Relaxed crystal structures

Sr2Au5Sn3 (Ibam), relaxed in r2SCAN:
{"group": "Ibam", "cell": {"a": 11.32, "b": 12.956, "c": 6.682}, "sites": [["Sr", "8j", 0.2331, 0.1279, 0], ["Au", "4a", 0, 0, 0.25], ["Au", "8g", 0, 0.2698, 0.25], ["Au", "8j", 0.1514, 0.3893, 0], ["Sn", "4b", 0.5, 0, 0.25], ["Sn", "8j", 0.1158, 0.8645, 0]]}

Sr5Sn3 (I4/mcm), relaxed in PBEsol:
{"group": "I4/mcm", "cell": {"a": 8.482, "c": 16.21}, "sites": [["Sr", "4c", 0, 0, 0], ["Sr", "16l", 0.1766, 0.6766, 0.1423], ["Sn", "4a", 0, 0, 0.25], ["Sn", "8h", 0.3793, 0.8793, 0]]}

Sr3Au2 (R-3), relaxed in r2SCAN:
{"group": "R-3", "cell": {"a": 9.653, "c": 18.552}, "sites": [["Sr", "3a", 0, 0, 0], ["Sr", "6c", 0, 0, 0.2006], ["Sr", "18f", 0.0115, 0.2624, 0.5931], ["Au", "18f", 0.0239, 0.6115, 0.5673]]}

Sr7Au3 (P63mc), relaxed in r2SCAN:
{"group": "P6_3mc", "cell": {"a": 11.091, "c": 7.234}, "sites": [["Sr", "2b", "1/3", "2/3", 0], ["Sr", "6c", 0.1248, 0.8752, 0.203], ["Sr", "6c", 0.4579, 0.5421, 0.5298], ["Au", "6c", 0.1883, 0.8117, 0.7929]]}

SrSn3 (R-3m), relaxed in PBEsol:
{"group": "R-3m", "cell": {"a": 6.864, "c": 32.836}, "sites": [["Sr", "6c", 0, 0, 0.1303], ["Sr", "6c", 0, 0, 0.2898], ["Sn", "18h", 0.147, 0.853, 0.4564], ["Sn", "18h", 0.1628, 0.8372, 0.0414]]}

Sr4Au7Sn9 (P-4m2), relaxed in r2SCAN:
{"group": "P-4m2", "cell": {"a": 4.733, "c": 22.983}, "sites": [["Sr", "2g", 0, 0.5, 0.1168], ["Sr", "2g", 0, 0.5, 0.6302], ["Au", "1a", 0, 0, 0], ["Au", "1b", 0.5, 0.5, 0], ["Au", "1c", 0.5, 0.5, 0.5], ["Au", "2g", 0, 0.5, 0.3121], ["Au", "2g", 0, 0.5, 0.8211], ["Sn", "1d", 0, 0, 0.5], ["Sn", "2e", 0, 0, 0.2444], ["Sn", "2f", 0.5, 0.5, 0.2448], ["Sn", "2g", 0, 0.5, 0.4278], ["Sn", "2g", 0, 0.5, 0.9379]]}
